Relaxed structures from a DFT study of H2O adsorbed on Ru(0001) precovered with 11.8 O per nm²

They can include metastable forms and reference structures, such as a clean host or a free molecule. Learned potentials proposed many of the starting structures, and made any amorphous part.

A slab (H2O13Ru64), relaxed in rev-vdW-DF2 with the first 32 atoms held:
79
Lattice="10.8425 0 0 -5.4212 9.3898 0 0 0 22.5" pbc="T T F"
Ru 0 1.565 6
Ru 2.711 1.565 6
Ru 5.421 1.565 6
Ru 8.132 1.565 6
Ru -1.355 3.912 6
Ru 1.355 3.912 6
Ru 4.066 3.912 6
Ru 6.777 3.912 6
Ru -2.711 6.26 6
Ru 0 6.26 6
Ru 2.711 6.26 6
Ru 5.421 6.26 6
Ru -4.066 8.607 6
Ru -1.355 8.607 6
Ru 1.355 8.607 6
Ru 4.066 8.607 6
Ru 1.355 0.783 8.138
Ru 4.066 0.783 8.138
Ru 6.777 0.783 8.138
Ru 9.487 0.783 8.138
Ru 0 3.13 8.138
Ru 2.711 3.13 8.138
Ru 5.421 3.13 8.138
Ru 8.132 3.13 8.138
Ru -1.355 5.477 8.138
Ru 1.355 5.477 8.138
Ru 4.066 5.477 8.138
Ru 6.777 5.477 8.138
Ru -2.711 7.825 8.138
Ru 0 7.825 8.138
Ru 2.711 7.825 8.138
Ru 5.421 7.825 8.138
Ru -0.008 1.584 10.257
Ru 2.704 1.569 10.312
Ru 5.413 1.584 10.257
Ru 8.126 1.568 10.313
Ru -1.341 3.905 10.257
Ru 1.335 3.912 10.26
Ru 4.081 3.904 10.254
Ru 6.756 3.909 10.257
Ru -2.718 6.279 10.259
Ru -0.007 6.263 10.312
Ru 2.702 6.278 10.259
Ru 5.415 6.264 10.311
Ru -4.051 8.599 10.255
Ru -1.376 8.605 10.258
Ru 1.37 8.599 10.257
Ru 4.045 8.605 10.257
Ru 1.373 0.79 12.425
Ru 4.045 0.797 12.428
Ru 6.796 0.79 12.428
Ru 9.466 0.794 12.43
Ru 2.714 3.108 12.427
Ru 8.133 3.109 12.427
Ru -1.336 5.486 12.428
Ru 1.331 5.491 12.432
Ru 4.088 5.483 12.423
Ru 6.753 5.487 12.428
Ru 0.002 7.804 12.422
Ru 5.423 7.806 12.425
Ru -0.003 3.131 12.461
Ru 5.418 3.131 12.461
Ru -2.715 7.827 12.462
Ru 2.707 7.827 12.46
O 0.002 1.555 13.659
O 5.425 1.555 13.659
O -1.364 3.912 13.666
O 1.367 3.91 13.663
O 4.059 3.916 13.665
O 6.786 3.913 13.659
O -2.716 6.249 13.652
O 2.725 6.25 13.657
O -4.075 8.612 13.664
O -1.346 8.615 13.653
O 1.35 8.611 13.671
O 4.075 8.61 13.659
O 0.06 6.255 15.257
H 0.465 5.416 15.54
H 0.698 6.943 15.518

A slab (H2O13Ru64), relaxed in rev-vdW-DF2 with the first 32 atoms held:
79
Lattice="10.8425 0 0 -5.4212 9.3898 0 0 0 22.5" pbc="T T F"
Ru 0 1.565 6
Ru 2.711 1.565 6
Ru 5.421 1.565 6
Ru 8.132 1.565 6
Ru -1.355 3.912 6
Ru 1.355 3.912 6
Ru 4.066 3.912 6
Ru 6.777 3.912 6
Ru -2.711 6.26 6
Ru 0 6.26 6
Ru 2.711 6.26 6
Ru 5.421 6.26 6
Ru -4.066 8.607 6
Ru -1.355 8.607 6
Ru 1.355 8.607 6
Ru 4.066 8.607 6
Ru 1.355 0.783 8.138
Ru 4.066 0.783 8.138
Ru 6.777 0.783 8.138
Ru 9.487 0.783 8.138
Ru 0 3.13 8.138
Ru 2.711 3.13 8.138
Ru 5.421 3.13 8.138
Ru 8.132 3.13 8.138
Ru -1.355 5.477 8.138
Ru 1.355 5.477 8.138
Ru 4.066 5.477 8.138
Ru 6.777 5.477 8.138
Ru -2.711 7.825 8.138
Ru 0 7.825 8.138
Ru 2.711 7.825 8.138
Ru 5.421 7.825 8.138
Ru 8.1 1.549 10.243
Ru 2.736 1.551 10.244
Ru -0.002 6.296 10.243
Ru -0.001 1.548 10.255
Ru 5.424 1.527 10.279
Ru -1.374 3.923 10.264
Ru 1.369 3.922 10.255
Ru 4.065 3.932 10.271
Ru 6.777 3.925 10.273
Ru -2.722 6.253 10.273
Ru 2.726 6.252 10.273
Ru 5.415 6.264 10.251
Ru -4.083 8.598 10.271
Ru -1.321 8.624 10.279
Ru 1.32 8.628 10.278
Ru 4.08 8.598 10.273
Ru 0.005 3.127 12.311
Ru 1.268 0.765 12.367
Ru 9.566 0.777 12.38
Ru 2.682 3.214 12.367
Ru 5.42 3.208 12.416
Ru 8.164 3.214 12.391
Ru -1.412 5.407 12.391
Ru 1.399 5.412 12.381
Ru -2.779 7.786 12.416
Ru 2.774 7.788 12.419
Ru 4.05 0.791 12.471
Ru 6.798 0.797 12.477
Ru -0.002 7.799 12.477
Ru 4.002 5.444 12.658
Ru 6.82 5.453 12.651
Ru 5.418 7.897 12.658
O 2.597 1.631 13.577
O 8.245 1.63 13.598
O 0 6.13 13.598
O 5.421 1.668 13.657
O -1.445 8.556 13.657
O 1.442 8.557 13.657
O 0.002 0.183 13.834
O -2.594 4.628 13.821
O 2.554 4.601 13.834
O 5.417 4.605 13.834
O -3.99 7.091 13.834
O 3.987 7.088 13.837
O 0.086 3.076 14.502
H 0.109 2.148 14.823
H 0.903 3.515 14.826

A slab (H2O13Ru64), relaxed in rev-vdW-DF2 with the first 32 atoms held:
79
Lattice="10.8425 0 0 -5.4212 9.3898 0 0 0 22.5" pbc="T T F"
Ru 0 1.565 6
Ru 2.711 1.565 6
Ru 5.421 1.565 6
Ru 8.132 1.565 6
Ru -1.355 3.912 6
Ru 1.355 3.912 6
Ru 4.066 3.912 6
Ru 6.777 3.912 6
Ru -2.711 6.26 6
Ru 0 6.26 6
Ru 2.711 6.26 6
Ru 5.421 6.26 6
Ru -4.066 8.607 6
Ru -1.355 8.607 6
Ru 1.355 8.607 6
Ru 4.066 8.607 6
Ru 1.355 0.783 8.138
Ru 4.066 0.783 8.138
Ru 6.777 0.783 8.138
Ru 9.487 0.783 8.138
Ru 0 3.13 8.138
Ru 2.711 3.13 8.138
Ru 5.421 3.13 8.138
Ru 8.132 3.13 8.138
Ru -1.355 5.477 8.138
Ru 1.355 5.477 8.138
Ru 4.066 5.477 8.138
Ru 6.777 5.477 8.138
Ru -2.711 7.825 8.138
Ru 0 7.825 8.138
Ru 2.711 7.825 8.138
Ru 5.421 7.825 8.138
Ru -0.008 1.582 10.242
Ru -1.342 3.901 10.247
Ru -1.373 8.604 10.248
Ru 1.355 8.601 10.228
Ru 4.065 8.606 10.249
Ru 2.702 1.566 10.305
Ru 5.418 1.576 10.25
Ru 8.121 1.571 10.316
Ru 1.333 3.911 10.27
Ru 4.074 3.903 10.251
Ru 6.758 3.913 10.276
Ru -2.719 6.275 10.269
Ru -0.001 6.256 10.305
Ru 2.698 6.254 10.315
Ru 5.419 6.269 10.256
Ru -4.062 8.595 10.268
Ru 1.365 0.801 12.417
Ru 4.046 0.799 12.428
Ru 6.793 0.8 12.436
Ru 9.464 0.806 12.415
Ru -0.026 3.106 12.44
Ru 2.729 3.116 12.38
Ru 8.136 3.107 12.42
Ru -1.348 5.491 12.41
Ru 4.062 5.509 12.419
Ru 0.017 7.81 12.39
Ru 2.686 7.82 12.374
Ru 5.412 3.105 12.469
Ru 6.768 5.492 12.514
Ru 1.357 5.575 12.501
Ru -2.686 7.842 12.468
Ru 5.398 7.81 12.486
O 1.387 3.901 13.581
O 3.984 8.62 13.648
O 5.411 1.542 13.679
O 0.002 1.553 13.672
O -1.353 3.925 13.652
O 4.006 3.923 13.654
O 6.803 3.852 13.671
O -2.637 6.276 13.686
O 5.345 6.259 13.729
O -1.313 8.616 13.651
O 1.373 8.567 13.668
O -4.041 8.661 13.666
O 1.222 6.13 14.729
H 1.48 7.063 14.9
H 1.82 5.541 15.227

A slab (H2O13Ru64), relaxed in rev-vdW-DF2 with the first 32 atoms held:
79
Lattice="10.8425 0 0 -5.4212 9.3898 0 0 0 22.5" pbc="T T F"
Ru 0 1.565 6
Ru 2.711 1.565 6
Ru 5.421 1.565 6
Ru 8.132 1.565 6
Ru -1.355 3.912 6
Ru 1.355 3.912 6
Ru 4.066 3.912 6
Ru 6.777 3.912 6
Ru -2.711 6.26 6
Ru 0 6.26 6
Ru 2.711 6.26 6
Ru 5.421 6.26 6
Ru -4.066 8.607 6
Ru -1.355 8.607 6
Ru 1.355 8.607 6
Ru 4.066 8.607 6
Ru 1.355 0.783 8.138
Ru 4.066 0.783 8.138
Ru 6.777 0.783 8.138
Ru 9.487 0.783 8.138
Ru 0 3.13 8.138
Ru 2.711 3.13 8.138
Ru 5.421 3.13 8.138
Ru 8.132 3.13 8.138
Ru -1.355 5.477 8.138
Ru 1.355 5.477 8.138
Ru 4.066 5.477 8.138
Ru 6.777 5.477 8.138
Ru -2.711 7.825 8.138
Ru 0 7.825 8.138
Ru 2.711 7.825 8.138
Ru 5.421 7.825 8.138
Ru -1.346 3.904 10.247
Ru -2.71 6.266 10.227
Ru 2.707 6.281 10.248
Ru 4.051 8.604 10.241
Ru 0.005 1.577 10.267
Ru 2.697 1.566 10.259
Ru 5.42 1.583 10.254
Ru 8.128 1.57 10.307
Ru 1.341 3.91 10.265
Ru 4.074 3.907 10.274
Ru 6.763 3.912 10.251
Ru 0.001 6.273 10.306
Ru 5.415 6.258 10.315
Ru -4.063 8.617 10.251
Ru -1.354 8.609 10.316
Ru 1.364 8.597 10.266
Ru 4.038 0.768 12.422
Ru 6.777 0.803 12.382
Ru 9.462 0.786 12.418
Ru 8.128 3.107 12.433
Ru -1.35 5.498 12.385
Ru 1.338 5.48 12.411
Ru 4.084 5.494 12.422
Ru 6.75 5.479 12.433
Ru -2.698 7.81 12.378
Ru 2.741 7.819 12.435
Ru 5.414 7.797 12.412
Ru 1.378 0.77 12.487
Ru -0.029 3.149 12.47
Ru 2.7 3.121 12.512
Ru 5.446 3.14 12.467
Ru -0.09 7.787 12.502
O 5.443 1.514 13.648
O 1.353 8.63 13.585
O 2.745 1.507 13.725
O -0.059 1.563 13.663
O -1.382 3.949 13.66
O 6.799 3.915 13.682
O 1.304 3.972 13.69
O 4.104 3.968 13.672
O -2.684 6.287 13.659
O 2.695 6.261 13.653
O -4.039 8.53 13.65
O 4.073 8.615 13.667
O -0.622 7.584 14.734
H -1.318 6.909 14.894
H 0.182 7.325 15.223

A slab (H2O13Ru64), relaxed in rev-vdW-DF2 with the first 32 atoms held:
79
Lattice="10.8425 0 0 -5.4212 9.3898 0 0 0 22.5" pbc="T T F"
Ru 0 1.565 6
Ru 2.711 1.565 6
Ru 5.421 1.565 6
Ru 8.132 1.565 6
Ru -1.355 3.912 6
Ru 1.355 3.912 6
Ru 4.066 3.912 6
Ru 6.777 3.912 6
Ru -2.711 6.26 6
Ru 0 6.26 6
Ru 2.711 6.26 6
Ru 5.421 6.26 6
Ru -4.066 8.607 6
Ru -1.355 8.607 6
Ru 1.355 8.607 6
Ru 4.066 8.607 6
Ru 1.355 0.783 8.138
Ru 4.066 0.783 8.138
Ru 6.777 0.783 8.138
Ru 9.487 0.783 8.138
Ru 0 3.13 8.138
Ru 2.711 3.13 8.138
Ru 5.421 3.13 8.138
Ru 8.132 3.13 8.138
Ru -1.355 5.477 8.138
Ru 1.355 5.477 8.138
Ru 4.066 5.477 8.138
Ru 6.777 5.477 8.138
Ru -2.711 7.825 8.138
Ru 0 7.825 8.138
Ru 2.711 7.825 8.138
Ru 5.421 7.825 8.138
Ru 2.71 1.568 10.25
Ru 8.136 1.568 10.232
Ru 0.001 6.254 10.234
Ru 2.706 6.252 10.245
Ru 4.07 8.611 10.242
Ru -0.009 1.559 10.281
Ru 5.41 1.57 10.274
Ru -1.367 3.921 10.286
Ru 1.355 3.925 10.286
Ru 4.058 3.921 10.259
Ru 6.772 3.922 10.266
Ru -2.719 6.258 10.268
Ru 5.419 6.262 10.286
Ru -4.078 8.607 10.258
Ru -1.365 8.617 10.274
Ru 1.347 8.615 10.324
Ru 1.32 0.814 12.398
Ru 6.789 0.761 12.44
Ru 9.488 0.802 12.382
Ru -0.002 3.121 12.361
Ru 2.661 3.147 12.405
Ru 8.17 3.138 12.403
Ru -1.343 5.441 12.409
Ru 1.341 5.466 12.394
Ru 0.019 7.838 12.429
Ru 2.679 7.844 12.403
Ru 4.077 0.777 12.497
Ru 5.416 3.132 12.505
Ru 4.033 5.468 12.478
Ru 6.803 5.463 12.478
Ru -2.713 7.828 12.508
Ru 5.412 7.858 12.477
O 0.013 6.197 13.645
O 5.467 1.523 13.696
O 2.582 1.637 13.677
O 8.227 1.604 13.673
O 3.968 3.901 13.692
O 6.856 3.897 13.681
O -2.658 6.199 13.686
O 2.633 6.28 13.662
O 5.417 6.264 13.668
O -1.297 8.595 13.7
O -4.106 8.699 13.691
O 4.013 8.67 13.659
O -0.012 3.056 14.592
H -0.796 2.552 14.897
H 0.777 2.563 14.904

A slab (O12Ru64), relaxed in rev-vdW-DF2 with the first 32 atoms held:
76
Lattice="10.8425 0 0 -5.4212 9.3898 0 0 0 22.5" pbc="T T F"
Ru 0 1.565 6
Ru 2.711 1.565 6
Ru 5.421 1.565 6
Ru 8.132 1.565 6
Ru -1.355 3.912 6
Ru 1.355 3.912 6
Ru 4.066 3.912 6
Ru 6.777 3.912 6
Ru -2.711 6.26 6
Ru 0 6.26 6
Ru 2.711 6.26 6
Ru 5.421 6.26 6
Ru -4.066 8.607 6
Ru -1.355 8.607 6
Ru 1.355 8.607 6
Ru 4.066 8.607 6
Ru 1.355 0.783 8.138
Ru 4.066 0.783 8.138
Ru 6.777 0.783 8.138
Ru 9.487 0.783 8.138
Ru 0 3.13 8.138
Ru 2.711 3.13 8.138
Ru 5.421 3.13 8.138
Ru 8.132 3.13 8.138
Ru -1.355 5.477 8.138
Ru 1.355 5.477 8.138
Ru 4.066 5.477 8.138
Ru 6.777 5.477 8.138
Ru -2.711 7.825 8.138
Ru 0 7.825 8.138
Ru 2.711 7.825 8.138
Ru 5.421 7.825 8.138
Ru 8.1 1.547 10.242
Ru 2.735 1.551 10.244
Ru -0.001 6.296 10.242
Ru 5.419 6.261 10.242
Ru -0.001 1.549 10.26
Ru 5.423 1.527 10.28
Ru -1.371 3.921 10.261
Ru 1.369 3.921 10.26
Ru 4.062 3.93 10.272
Ru 6.777 3.926 10.273
Ru -2.722 6.253 10.273
Ru 2.724 6.251 10.273
Ru -4.083 8.602 10.272
Ru -1.322 8.625 10.28
Ru 1.319 8.629 10.278
Ru 4.08 8.6 10.273
Ru -0.002 3.131 12.282
Ru 1.262 0.777 12.396
Ru 9.571 0.784 12.402
Ru 2.668 3.214 12.396
Ru 5.42 3.209 12.414
Ru 8.175 3.209 12.4
Ru -1.402 5.401 12.399
Ru 1.395 5.404 12.402
Ru -2.78 7.787 12.414
Ru 2.773 7.789 12.416
Ru 4.045 0.794 12.476
Ru 6.799 0.798 12.48
Ru -0.002 7.798 12.48
Ru 4.006 5.445 12.644
Ru 6.822 5.451 12.647
Ru 5.419 7.894 12.645
O 2.602 1.627 13.596
O 8.237 1.63 13.61
O -0.004 6.136 13.61
O 5.421 1.672 13.654
O -1.448 8.554 13.654
O 1.443 8.556 13.656
O -0.003 0.14 13.83
O -2.597 4.63 13.825
O 2.588 4.627 13.83
O 5.418 4.607 13.827
O -3.991 7.09 13.828
O 3.987 7.088 13.826
